Relaxed structures from a DFT study of Cu on Si's site at the Si core of the basal 90° Shockley partial in SiC (P63mc)

They can include metastable forms and reference structures, such as a clean host or a free molecule. Learned potentials proposed many of the starting structures, and made any amorphous part.

The defect in the dipole's cell (C448CuSi447, charge +2, net moment 1 μB), relaxed in r2SCAN:
896
Lattice="19.5527 -20.1928 -1.5565 17.7566 20.1928 1.5522 0 0 12.3107" pbc="T T T"
Si 8.975 -2.384 -0.185
C 8.889 -5.5 -0.063
C 17.565 -17.965 -0.013
Si 19.365 -17.341 -0.008
C 19.448 -15.45 -0.01
Si 15.937 -14.79 -0.009
Si 21.24 -14.825 -0.011
C 15.968 -12.903 -0.011
C 21.28 -12.923 -0.013
Si 14.207 -12.266 -0.012
Si 19.511 -12.288 -0.011
Si 24.851 -12.315 -0.019
C 14.204 -10.397 -0.014
C 19.519 -10.396 -0.011
C 24.864 -10.402 -0.014
Si 12.43 -9.783 -0.016
Si 17.742 -9.765 -0.011
Si 23.084 -9.76 -0.011
Si 28.432 -9.77 -0.016
C 12.412 -7.912 -0.02
C 17.722 -7.872 -0.01
C 23.078 -7.846 -0.008
C 28.44 -7.836 -0.01
Si 8.883 -7.347 -0.037
Si 14.172 -7.278 -0.012
Si 19.491 -7.243 -0.008
Si 24.86 -7.207 -0.008
Si 30.232 -7.216 -0.013
C 14.132 -5.403 -0.008
C 19.441 -5.351 -0.005
C 24.837 -5.287 -0.003
C 30.255 -5.291 -0.014
Si 10.645 -4.883 -0.019
Si 5.407 -4.809 -0.021
Si 15.877 -4.747 -0.004
Si 21.205 -4.712 -0.005
Si 32.077 -4.698 -0.008
Si 26.628 -4.627 0.013
C 10.654 -3.053 -0.008
C 5.487 -2.924 -0.018
C 15.779 -2.856 0.005
C 21.098 -2.813 -0.005
C 32.149 -2.786 -0.009
C 26.593 -2.672 0.044
Si 13.992 -2.253 0.006
Si 3.786 -2.237 0.012
Si 19.274 -2.202 0
Si 24.7 -2.148 0.013
Si 30.362 -2.142 -0.013
C 13.792 -0.366 0.031
C 19.078 -0.315 0.005
C 24.446 -0.254 -0.008
C 35.992 -0.304 -0.002
C 30.608 -0.238 -0.01
C 4.049 -0.345 0.072
Si 5.93 0.243 0.124
Si 11.995 0.229 0.073
Cu 27.371 0.482 0.165
Si 9.407 0.205 1.203
C 8.07 -3.025 1.363
C 8.969 2.095 1.414
C 20.223 -17.98 1.534
Si 22.036 -17.363 1.537
C 22.114 -15.467 1.53
C 16.8 -15.432 1.527
Si 23.918 -14.854 1.522
Si 18.582 -14.807 1.528
C 13.325 -12.876 1.526
C 18.62 -12.912 1.527
C 23.951 -12.942 1.522
Si 16.857 -12.277 1.527
Si 22.177 -12.298 1.526
C 11.549 -10.404 1.523
C 16.859 -10.396 1.527
C 22.19 -10.397 1.527
C 27.539 -10.413 1.522
Si 9.773 -9.798 1.52
Si 15.085 -9.771 1.526
Si 20.408 -9.764 1.529
Si 25.759 -9.762 1.525
C 9.765 -7.937 1.509
C 15.064 -7.89 1.526
C 20.392 -7.863 1.531
C 25.761 -7.836 1.53
Si 11.53 -7.319 1.525
Si 16.825 -7.255 1.529
Si 22.168 -7.231 1.531
Si 27.546 -7.197 1.532
C 6.255 -5.453 1.515
C 11.51 -5.46 1.529
C 16.776 -5.37 1.534
C 22.124 -5.332 1.534
C 27.55 -5.268 1.54
Si 8.028 -4.873 1.457
Si 13.243 -4.784 1.531
Si 18.53 -4.727 1.535
Si 23.897 -4.687 1.533
Si 29.369 -4.656 1.535
C 2.882 -2.87 1.542
C 13.171 -2.894 1.544
C 18.422 -2.833 1.539
C 23.798 -2.783 1.532
C 29.42 -2.737 1.537
Si 6.37 -2.356 1.527
Si 11.398 -2.309 1.528
Si 16.616 -2.217 1.545
Si 21.955 -2.186 1.534
Si 33.107 -2.181 1.535
C 21.743 -0.295 1.529
C 33.343 -0.284 1.518
Si 19.916 0.33 1.539
Si 35.156 0.338 1.533
Si 29.824 0.435 1.549
Si 25.093 0.519 1.527
C 19.744 2.219 1.543
Si 5.18 2.795 1.545
Si 10.755 2.756 1.517
Si 16.16 2.822 1.548
Si 21.481 2.871 1.542
Si 31.846 2.904 1.549
C 5.245 4.695 1.536
C 10.689 4.658 1.532
C 16.073 4.712 1.544
C 21.406 4.749 1.543
C 31.915 4.784 1.542
Si 7.055 5.304 1.509
Si 12.471 5.313 1.541
Si 17.84 5.356 1.543
Si 23.152 5.406 1.545
Si 28.427 5.469 1.545
C 7.076 7.226 1.527
C 12.445 7.225 1.541
C 17.8 7.25 1.543
C 23.123 7.281 1.542
C 28.426 7.327 1.539
Si 10.655 7.849 1.538
Si 16.013 7.869 1.543
Si 21.343 7.89 1.542
Si 26.652 7.925 1.541
C 10.658 9.769 1.542
C 16.007 9.765 1.544
C 21.33 9.766 1.541
C 26.644 9.782 1.534
Si 14.229 10.4 1.544
Si 19.558 10.397 1.543
Si 24.867 10.39 1.537
C 14.249 12.309 1.547
C 19.571 12.288 1.544
C 24.866 12.255 1.534
Si 16.039 12.928 1.547
Si 21.346 12.901 1.542
C 16.09 14.825 1.55
C 21.386 14.782 1.543
Si 27.61 -2.085 1.599
C 11.159 -0.42 1.595
C 1.335 -0.317 1.552
C 16.406 -0.331 1.562
Si 3.147 0.302 1.569
Si 14.578 0.285 1.586
C 3.347 2.193 1.552
C 14.39 2.178 1.552
C 24.965 2.335 1.559
C 30.062 2.307 1.555
Si 26.704 2.973 1.586
C 26.67 4.838 1.564
Si 17.888 15.449 1.55
C 17.994 17.347 1.557
Si 16.247 17.992 1.555
C 6.742 -0.521 1.76
C 27.971 -0.226 1.839
C 8.276 -0.525 2.472
Si 8.807 -2.355 2.906
Si 8.882 -7.333 3.043
C 8.878 -5.475 3.02
Si 10.618 -4.827 3.05
C 24.414 -0.258 3.039
C 30.755 -0.236 3.013
Si 7.942 2.717 2.973
C 7.953 4.64 3.027
C 17.565 -17.964 3.065
Si 19.362 -17.34 3.069
C 19.447 -15.449 3.067
Si 15.95 -14.776 3.067
Si 21.239 -14.824 3.067
C 15.975 -12.894 3.067
C 21.279 -12.922 3.065
Si 14.21 -12.269 3.066
Si 19.51 -12.288 3.067
Si 24.853 -12.317 3.059
C 14.207 -10.4 3.066
C 19.519 -10.396 3.068
C 24.865 -10.403 3.064
Si 12.433 -9.787 3.062
Si 17.742 -9.765 3.067
Si 23.083 -9.762 3.067
Si 28.432 -9.768 3.063
C 12.419 -7.922 3.058
C 17.721 -7.873 3.069
C 23.075 -7.85 3.07
C 28.44 -7.834 3.071
Si 14.174 -7.279 3.063
Si 19.49 -7.243 3.07
Si 24.856 -7.211 3.07
Si 30.231 -7.211 3.074
C 14.136 -5.403 3.065
C 19.44 -5.351 3.074
C 24.828 -5.296 3.072
C 30.254 -5.285 3.082
Si 5.407 -4.815 3.065
Si 15.877 -4.745 3.073
Si 21.203 -4.712 3.073
Si 32.079 -4.698 3.075
Si 26.614 -4.639 3.073
C 5.492 -2.938 3.074
C 10.576 -2.934 3.058
C 15.777 -2.852 3.081
C 21.095 -2.815 3.074
C 32.16 -2.795 3.08
C 26.555 -2.706 3.074
Si 3.781 -2.247 3.082
Si 13.983 -2.246 3.088
Si 19.273 -2.201 3.078
Si 24.681 -2.151 3.06
Si 30.388 -2.109 3.072
C 13.708 -0.365 3.142
C 3.965 -0.349 3.112
C 19.074 -0.315 3.075
C 35.991 -0.303 3.078
Si 5.763 0.24 3.148
Si 0.499 0.321 3.095
Si 17.261 0.312 3.088
Si 22.546 0.365 3.065
Si 32.528 0.368 3.054
C 6.065 2.13 3.069
C 11.667 2.12 3.088
C 17.082 2.204 3.083
C 22.371 2.247 3.082
C 32.696 2.257 3.074
Si 13.458 2.782 3.091
Si 18.833 2.844 3.08
Si 24.085 2.927 3.109
Si 34.479 2.874 3.077
Si 29.278 3.019 3.1
C 13.381 4.68 3.082
C 18.748 4.729 3.08
C 24.04 4.792 3.089
C 29.3 4.863 3.081
Si 9.759 5.275 3.066
Si 15.159 5.334 3.083
Si 20.502 5.377 3.08
Si 31.071 5.449 3.082
Si 25.785 5.454 3.093
C 9.758 7.205 3.076
C 15.124 7.238 3.082
C 20.466 7.263 3.08
C 25.771 7.316 3.082
Si 7.977 7.857 3.07
Si 13.334 7.857 3.082
Si 18.683 7.88 3.081
Si 23.994 7.911 3.079
Si 29.311 7.93 3.079
C 13.332 9.766 3.083
C 18.673 9.766 3.081
C 23.984 9.774 3.077
Si 11.553 10.413 3.082
Si 16.898 10.399 3.083
Si 22.21 10.395 3.079
C 11.567 12.341 3.086
C 16.917 12.298 3.084
C 22.216 12.273 3.08
Si 13.365 12.947 3.086
Si 18.698 12.918 3.084
Si 23.989 12.873 3.072
C 18.749 14.809 3.087
C 13.406 14.852 3.088
Si 20.536 15.429 3.085
Si 15.218 15.464 3.089
C 15.316 17.366 3.092
Si 18.906 17.979 3.096
Si 11.825 0.22 3.189
C 27.536 2.39 3.155
Si 27.846 0.583 3.508
Si 8.339 0.214 4.295
C 8.056 -3.004 4.497
Si 29.957 0.547 4.502
C 8.796 2.081 4.504
C 20.218 -17.979 4.609
Si 22.032 -17.36 4.612
C 22.113 -15.466 4.605
C 16.8 -15.433 4.606
Si 23.916 -14.852 4.598
Si 18.583 -14.808 4.607
C 13.321 -12.884 4.604
C 18.62 -12.913 4.606
C 23.95 -12.941 4.598
Si 16.857 -12.277 4.606
Si 22.176 -12.299 4.603
C 11.55 -10.404 4.601
C 16.859 -10.396 4.607
C 22.189 -10.397 4.606
C 27.538 -10.414 4.599
Si 9.773 -9.799 4.594
Si 15.085 -9.77 4.605
Si 20.408 -9.763 4.607
Si 25.759 -9.763 4.603
C 9.766 -7.939 4.582
C 15.063 -7.888 4.605
C 20.393 -7.861 4.609
C 25.759 -7.836 4.609
Si 11.529 -7.316 4.588
Si 16.825 -7.254 4.608
Si 22.168 -7.229 4.609
Si 27.543 -7.193 4.611
C 6.255 -5.459 4.597
C 11.509 -5.454 4.582
C 16.776 -5.369 4.611
C 22.126 -5.328 4.613
C 27.532 -5.254 4.62
Si 8.02 -4.864 4.556
Si 13.25 -4.794 4.605
Si 18.529 -4.726 4.613
Si 23.901 -4.681 4.613
Si 29.333 -4.616 4.609
C 2.884 -2.864 4.623
C 13.186 -2.915 4.616
C 18.422 -2.832 4.617
C 23.811 -2.771 4.614
C 29.324 -2.629 4.608
Si 11.417 -2.362 4.628
Si 6.374 -2.297 4.61
Si 16.618 -2.216 4.62
Si 21.954 -2.18 4.613
Si 33.119 -2.178 4.608
C 1.345 -0.317 4.646
C 16.421 -0.33 4.627
C 21.718 -0.295 4.6
C 33.341 -0.282 4.6
Si 14.604 0.288 4.643
Si 19.902 0.33 4.613
Si 35.148 0.339 4.614
Si 25.101 0.395 4.628
C 3.36 2.188 4.636
C 14.406 2.18 4.625
C 19.73 2.22 4.619
C 24.959 2.288 4.637
C 30.143 2.396 4.619
Si 10.686 2.683 4.6
Si 5.199 2.78 4.629
Si 16.168 2.824 4.623
Si 21.465 2.87 4.62
Si 31.893 2.946 4.617
C 10.656 4.617 4.611
C 5.252 4.685 4.616
C 16.078 4.713 4.621
C 21.398 4.751 4.618
C 31.939 4.813 4.617
C 26.659 4.852 4.639
Si 7.062 5.29 4.589
Si 12.454 5.293 4.618
Si 17.843 5.357 4.62
Si 23.14 5.422 4.618
Si 28.424 5.465 4.625
C 7.078 7.218 4.604
C 12.437 7.214 4.619
C 17.802 7.251 4.62
C 23.117 7.292 4.616
C 28.425 7.326 4.62
Si 10.652 7.849 4.615
Si 16.015 7.869 4.62
Si 21.339 7.894 4.619
Si 26.651 7.929 4.618
C 10.657 9.769 4.619
C 16.008 9.765 4.621
C 21.327 9.769 4.619
C 26.643 9.783 4.611
Si 14.23 10.401 4.621
Si 19.556 10.398 4.621
Si 24.867 10.393 4.614
C 14.25 12.31 4.623
C 19.569 12.288 4.622
C 24.866 12.26 4.611
Si 16.039 12.929 4.624
Si 21.344 12.901 4.62
C 16.091 14.825 4.626
C 21.385 14.781 4.622
Si 17.889 15.45 4.627
C 17.996 17.35 4.633
Si 16.248 17.993 4.632
Si 27.374 -2.081 4.659
C 6.591 -0.402 4.69
Si 3.173 0.298 4.67
Si 26.661 3.003 4.655
C 11.03 -0.533 4.838
C 26.846 -0.244 4.803
C 9.486 -0.553 5.514
Si 8.975 -2.384 5.971
C 17.563 -17.966 6.146
Si 19.364 -17.342 6.149
C 19.447 -15.45 6.147
Si 15.938 -14.79 6.142
Si 21.24 -14.825 6.146
C 15.967 -12.904 6.143
C 21.28 -12.923 6.144
Si 14.205 -12.27 6.142
Si 19.511 -12.288 6.144
Si 24.851 -12.316 6.136
C 14.204 -10.4 6.142
C 19.519 -10.396 6.145
C 24.864 -10.403 6.142
Si 12.43 -9.782 6.139
Si 17.742 -9.765 6.145
Si 23.082 -9.762 6.144
Si 28.433 -9.771 6.139
C 12.413 -7.911 6.135
C 17.721 -7.872 6.147
C 23.075 -7.849 6.148
C 28.441 -7.84 6.144
Si 8.883 -7.347 6.119
Si 14.172 -7.278 6.143
Si 19.49 -7.242 6.148
Si 24.856 -7.211 6.148
Si 30.233 -7.217 6.136
C 8.889 -5.5 6.092
C 14.133 -5.402 6.148
C 30.258 -5.294 6.132
Si 10.645 -4.883 6.137
Si 5.406 -4.809 6.134
Si 32.079 -4.699 6.142
C 10.654 -3.053 6.148
C 5.486 -2.924 6.138
C 32.157 -2.79 6.138
Si 30.38 -2.119 6.123
C 24.262 -0.258 6.145
C 30.671 -0.224 6.082
Si 32.5 0.373 6.12
C 11.694 2.121 6.144
Si 7.953 2.721 6.092
Si 24.053 2.951 6.149
C 7.957 4.643 6.126
Si 9.759 5.279 6.146
Si 7.977 7.856 6.146
C 19.44 -5.35 6.151
C 24.828 -5.294 6.155
Si 15.877 -4.746 6.151
Si 21.202 -4.71 6.152
Si 26.615 -4.643 6.177
C 15.782 -2.855 6.16
C 21.094 -2.81 6.155
C 26.56 -2.705 6.227
Si 13.993 -2.252 6.161
Si 3.785 -2.237 6.167
Si 19.271 -2.199 6.157
Si 24.65 -2.129 6.179
C 13.795 -0.365 6.186
C 4.047 -0.345 6.228
C 19.073 -0.312 6.163
C 35.98 -0.302 6.158
Si 11.996 0.229 6.229
Si 0.485 0.323 6.172
Si 17.251 0.312 6.172
Si 22.5 0.357 6.156
C 6.096 2.14 6.185
C 17.078 2.203 6.166
C 22.348 2.248 6.156
C 32.697 2.256 6.153
C 27.507 2.373 6.196
Si 13.471 2.793 6.155
Si 18.83 2.843 6.163
Si 34.481 2.872 6.157
Si 29.269 2.967 6.157
C 13.386 4.687 6.157
C 18.747 4.729 6.16
C 24.027 4.813 6.151
C 29.29 4.829 6.162
Si 15.163 5.337 6.158
Si 20.502 5.377 6.16
Si 31.064 5.436 6.154
Si 25.773 5.472 6.161
C 9.759 7.207 6.152
C 15.126 7.239 6.159
C 20.466 7.263 6.159
C 25.767 7.328 6.158
Si 13.335 7.856 6.156
Si 18.683 7.88 6.16
Si 23.99 7.916 6.157
Si 29.312 7.932 6.156
C 13.334 9.764 6.158
C 18.672 9.766 6.16
C 23.981 9.777 6.154
Si 11.555 10.409 6.158
Si 16.898 10.399 6.161
Si 22.208 10.396 6.157
C 11.572 12.33 6.16
C 16.916 12.298 6.163
C 22.215 12.274 6.157
Si 13.367 12.944 6.163
Si 18.698 12.92 6.162
Si 23.989 12.871 6.152
C 13.412 14.847 6.165
C 18.749 14.81 6.165
Si 20.536 15.432 6.164
Si 15.221 15.463 6.166
C 15.323 17.364 6.169
Si 18.906 17.98 6.177
Si 5.929 0.243 6.28
Si 27.186 0.561 6.442
Si 9.408 0.205 7.358
C 8.07 -3.025 7.518
Si 8.028 -4.873 7.612
Si 29.938 0.407 7.642
Si 25.077 0.563 7.612
C 8.969 2.095 7.569
C 20.22 -17.981 7.691
Si 22.035 -17.363 7.693
C 22.114 -15.468 7.686
C 16.795 -15.434 7.683
Si 23.917 -14.854 7.678
Si 18.581 -14.808 7.684
C 13.321 -12.886 7.681
C 18.618 -12.914 7.683
C 23.951 -12.942 7.677
Si 16.854 -12.28 7.682
Si 22.177 -12.299 7.682
C 11.55 -10.404 7.679
C 16.858 -10.398 7.683
C 22.189 -10.397 7.683
C 27.539 -10.414 7.677
Si 9.773 -9.799 7.676
Si 15.085 -9.772 7.681
Si 20.408 -9.764 7.684
Si 25.759 -9.764 7.681
C 9.765 -7.937 7.665
C 15.064 -7.891 7.681
C 20.392 -7.863 7.687
C 25.761 -7.839 7.685
Si 11.53 -7.319 7.68
Si 16.825 -7.255 7.685
Si 22.167 -7.23 7.687
Si 27.549 -7.205 7.687
C 6.255 -5.453 7.671
C 11.51 -5.46 7.685
C 16.776 -5.369 7.69
C 22.122 -5.331 7.691
C 27.558 -5.281 7.693
Si 13.243 -4.783 7.686
Si 18.53 -4.726 7.692
Si 23.893 -4.684 7.694
Si 29.384 -4.678 7.685
C 2.881 -2.869 7.698
C 13.171 -2.894 7.699
C 18.422 -2.831 7.698
C 23.786 -2.782 7.703
C 29.453 -2.772 7.684
Si 6.371 -2.356 7.682
Si 11.398 -2.309 7.683
Si 16.616 -2.216 7.702
Si 21.945 -2.178 7.699
Si 33.103 -2.183 7.685
Si 27.66 -2.139 7.709
C 11.159 -0.42 7.75
C 1.331 -0.317 7.709
C 16.409 -0.33 7.721
C 21.714 -0.291 7.708
C 28.209 -0.269 7.709
C 33.307 -0.282 7.682
Si 3.146 0.302 7.725
Si 14.579 0.286 7.743
Si 19.906 0.331 7.708
Si 35.141 0.339 7.694
C 3.346 2.193 7.708
C 14.391 2.178 7.709
C 19.734 2.221 7.703
C 30.083 2.285 7.69
C 24.905 2.408 7.696
Si 5.179 2.795 7.701
Si 10.756 2.756 7.672
Si 16.161 2.821 7.705
Si 21.47 2.871 7.7
Si 31.86 2.903 7.686
Si 26.638 3.051 7.694
C 5.245 4.695 7.692
C 10.69 4.658 7.687
C 16.074 4.711 7.7
C 21.4 4.752 7.7
C 31.916 4.781 7.694
C 26.658 4.88 7.704
Si 7.055 5.304 7.664
Si 12.472 5.313 7.696
Si 17.842 5.356 7.7
Si 23.143 5.417 7.701
Si 28.425 5.473 7.693
C 7.076 7.226 7.682
C 12.445 7.224 7.697
C 17.802 7.25 7.699
C 23.119 7.29 7.698
C 28.427 7.33 7.695
Si 10.655 7.848 7.693
Si 16.014 7.869 7.699
Si 21.34 7.893 7.698
Si 26.65 7.931 7.696
C 10.658 9.768 7.696
C 16.007 9.764 7.699
C 21.328 9.768 7.697
C 26.644 9.785 7.689
Si 14.229 10.399 7.699
Si 19.556 10.399 7.698
Si 24.866 10.391 7.693
C 14.249 12.309 7.702
C 19.57 12.289 7.7
C 24.865 12.255 7.689
Si 16.038 12.928 7.702
Si 21.345 12.902 7.697
C 16.09 14.825 7.705
C 21.386 14.783 7.699
Si 17.888 15.45 7.705
C 17.993 17.348 7.712
Si 16.245 17.993 7.709
C 6.743 -0.522 7.915
C 8.276 -0.525 8.627
Si 8.808 -2.355 9.061
Si 27.505 0.584 9.14
Si 7.942 2.717 9.128
C 17.557 -17.965 9.224
Si 19.36 -17.341 9.227
C 19.444 -15.45 9.223
Si 15.942 -14.785 9.221
Si 21.238 -14.824 9.222
C 15.969 -12.903 9.221
C 21.278 -12.922 9.221
Si 14.207 -12.271 9.221
Si 19.509 -12.288 9.222
Si 24.853 -12.318 9.214
C 14.206 -10.402 9.22
C 19.519 -10.397 9.223
C 24.866 -10.404 9.22
Si 12.432 -9.788 9.218
Si 17.742 -9.766 9.222
Si 23.084 -9.762 9.222
Si 28.433 -9.771 9.219
C 12.419 -7.922 9.214
C 17.721 -7.873 9.224
C 23.077 -7.848 9.225
C 28.442 -7.84 9.227
Si 8.882 -7.334 9.199
Si 14.174 -7.279 9.218
Si 19.49 -7.243 9.226
Si 24.858 -7.21 9.225
Si 30.234 -7.221 9.229
C 8.878 -5.476 9.175
C 14.135 -5.404 9.221
C 19.44 -5.351 9.23
C 24.835 -5.294 9.226
C 30.261 -5.301 9.237
Si 5.407 -4.815 9.22
Si 10.618 -4.827 9.205
Si 15.876 -4.745 9.228
Si 21.203 -4.711 9.231
Si 32.082 -4.705 9.229
Si 26.625 -4.643 9.219
C 5.492 -2.938 9.229
C 10.576 -2.934 9.213
C 15.776 -2.852 9.237
C 21.094 -2.814 9.239
C 32.162 -2.795 9.235
C 26.589 -2.702 9.204
Si 3.781 -2.247 9.237
Si 13.983 -2.246 9.243
Si 19.273 -2.201 9.239
Si 30.385 -2.152 9.235
Si 24.697 -2.129 9.207
C 19.077 -0.314 9.246
C 35.981 -0.302 9.237
C 24.434 -0.233 9.206
C 30.67 -0.246 9.229
Si 22.573 0.366 9.226
Si 32.529 0.378 9.232
C 6.065 2.13 9.224
C 11.667 2.12 9.243
C 17.083 2.204 9.243
C 22.366 2.249 9.241
C 32.684 2.257 9.234
C 27.5 2.393 9.22
Si 13.458 2.782 9.247
Si 18.834 2.844 9.241
Si 34.479 2.874 9.234
Si 24.069 2.951 9.248
Si 29.268 2.983 9.207
C 7.953 4.64 9.182
C 13.381 4.68 9.237
C 18.749 4.73 9.24
C 24.033 4.812 9.25
C 29.291 4.832 9.229
Si 9.759 5.275 9.221
Si 15.16 5.334 9.239
Si 20.504 5.377 9.24
Si 31.063 5.436 9.23
Si 25.777 5.47 9.245
C 9.758 7.205 9.231
C 15.124 7.237 9.238
C 20.467 7.263 9.238
C 25.769 7.326 9.237
Si 7.977 7.856 9.225
Si 13.334 7.857 9.238
Si 18.684 7.88 9.238
Si 23.992 7.914 9.237
Si 29.311 7.931 9.233
C 13.333 9.765 9.238
C 18.672 9.766 9.237
C 23.982 9.776 9.233
Si 11.553 10.411 9.236
Si 16.898 10.399 9.238
Si 22.209 10.396 9.235
C 11.567 12.338 9.239
C 16.916 12.298 9.24
C 22.215 12.274 9.235
Si 13.365 12.945 9.24
Si 18.698 12.919 9.24
Si 23.989 12.873 9.228
C 18.749 14.81 9.243
C 13.406 14.851 9.241
Si 20.536 15.429 9.241
Si 15.217 15.465 9.243
C 15.313 17.368 9.247
C 13.708 -0.365 9.298
C 3.966 -0.349 9.267
Si 5.763 0.24 9.303
Si 11.825 0.22 9.345
Si 0.495 0.321 9.252
Si 17.262 0.312 9.252
Si 18.904 17.979 9.252
Si 8.339 0.214 10.45
C 9.766 -7.94 10.738
Si 11.529 -7.317 10.744
C 11.508 -5.454 10.738
Si 8.02 -4.864 10.711
C 8.056 -3.004 10.652
C 27.103 -0.219 10.663
C 8.796 2.081 10.659
Si 7.062 5.29 10.744
C 20.22 -17.979 10.764
Si 22.033 -17.36 10.767
C 22.113 -15.466 10.76
C 16.794 -15.435 10.761
Si 23.917 -14.852 10.753
Si 18.58 -14.808 10.763
C 13.324 -12.883 10.761
C 18.618 -12.914 10.761
C 23.95 -12.941 10.753
Si 16.854 -12.28 10.762
Si 22.176 -12.298 10.758
C 11.55 -10.406 10.756
C 16.858 -10.398 10.761
C 22.19 -10.396 10.761
C 27.538 -10.415 10.755
Si 9.773 -9.8 10.751
Si 15.084 -9.771 10.759
Si 20.409 -9.763 10.762
Si 25.76 -9.763 10.759
C 15.063 -7.889 10.759
C 20.395 -7.86 10.764
C 25.76 -7.836 10.763
Si 16.825 -7.255 10.762
Si 22.171 -7.227 10.764
Si 27.543 -7.195 10.765
C 6.256 -5.459 10.752
C 16.775 -5.37 10.767
C 22.132 -5.325 10.767
C 27.537 -5.256 10.771
Si 13.249 -4.795 10.76
Si 18.529 -4.728 10.769
Si 23.909 -4.677 10.766
Si 29.342 -4.636 10.764
C 2.884 -2.864 10.778
C 13.185 -2.916 10.771
C 18.419 -2.834 10.775
C 23.831 -2.763 10.766
C 29.348 -2.667 10.763
Si 11.416 -2.362 10.783
Si 6.374 -2.297 10.765
Si 16.616 -2.217 10.777
Si 21.97 -2.183 10.77
Si 33.113 -2.183 10.77
Si 27.451 -2.087 10.769
C 6.592 -0.402 10.845
C 1.348 -0.317 10.798
C 16.419 -0.331 10.785
C 21.761 -0.295 10.771
C 33.322 -0.282 10.773
Si 3.175 0.297 10.824
Si 14.603 0.287 10.799
Si 19.921 0.331 10.779
Si 35.147 0.339 10.777
Si 25.235 0.436 10.758
Si 30.077 0.537 10.758
C 3.361 2.187 10.791
C 14.406 2.18 10.781
C 19.741 2.22 10.781
C 24.979 2.3 10.767
C 30.078 2.348 10.768
Si 10.686 2.683 10.756
Si 5.2 2.78 10.784
Si 16.168 2.825 10.78
Si 21.477 2.869 10.778
Si 31.878 2.933 10.772
Si 26.678 2.998 10.796
C 10.656 4.617 10.767
C 5.253 4.685 10.772
C 16.078 4.713 10.777
C 21.404 4.75 10.78
C 31.919 4.796 10.773
C 26.667 4.851 10.773
Si 12.454 5.293 10.773
Si 17.843 5.357 10.777
Si 23.146 5.42 10.783
Si 28.427 5.461 10.776
C 7.079 7.218 10.76
C 12.437 7.213 10.774
C 17.802 7.251 10.776
C 23.12 7.29 10.779
C 28.428 7.322 10.771
Si 10.653 7.849 10.77
Si 16.015 7.87 10.776
Si 21.341 7.894 10.777
Si 26.652 7.925 10.775
C 10.658 9.769 10.774
C 16.007 9.765 10.777
C 21.328 9.768 10.775
C 26.644 9.78 10.768
Si 14.229 10.401 10.777
Si 19.556 10.398 10.776
Si 24.868 10.391 10.77
C 14.249 12.311 10.779
C 19.569 12.288 10.778
C 24.867 12.259 10.766
Si 16.039 12.929 10.779
Si 21.345 12.901 10.775
C 16.089 14.827 10.782
C 21.385 14.781 10.777
Si 17.888 15.451 10.783
C 17.992 17.351 10.79
Si 16.243 17.993 10.788
C 11.029 -0.533 10.993
C 9.485 -0.553 11.669
Si 7.953 2.721 12.247
Si 0.491 0.322 12.325
Si 17.253 0.311 12.326
Si 22.567 0.367 12.308
Si 32.509 0.377 12.313
C 6.096 2.14 12.34
C 11.694 2.121 12.299
C 17.081 2.203 12.321
C 22.385 2.247 12.316
C 32.674 2.256 12.312
C 27.515 2.453 12.334
Si 13.47 2.794 12.311
Si 18.834 2.843 12.318
Si 24.101 2.928 12.304
Si 34.474 2.873 12.316
Si 29.253 2.981 12.336
C 7.957 4.643 12.282
C 13.386 4.687 12.312
C 18.748 4.728 12.316
C 24.047 4.791 12.316
C 29.298 4.841 12.314
Si 9.76 5.279 12.301
Si 15.162 5.338 12.313
Si 20.503 5.376 12.316
Si 25.794 5.446 12.325
Si 31.065 5.44 12.317
C 9.759 7.207 12.308
C 15.126 7.239 12.314
C 20.466 7.262 12.315
C 25.774 7.31 12.315
Si 7.977 7.856 12.302
Si 13.335 7.856 12.312
Si 18.683 7.88 12.315
Si 23.997 7.909 12.315
Si 29.312 7.929 12.311
C 13.334 9.764 12.314
C 18.672 9.766 12.315
C 23.985 9.772 12.31
Si 11.555 10.408 12.315
Si 16.898 10.399 12.316
Si 22.211 10.393 12.313
C 11.572 12.329 12.32
C 16.916 12.299 12.318
C 22.216 12.272 12.313
Si 13.367 12.944 12.32
Si 18.698 12.919 12.317
Si 23.99 12.87 12.307
C 13.41 14.849 12.323
C 18.749 14.81 12.32
Si 20.536 15.431 12.319
Si 15.22 15.464 12.323
C 15.318 17.367 12.327
Si 18.907 17.98 12.332
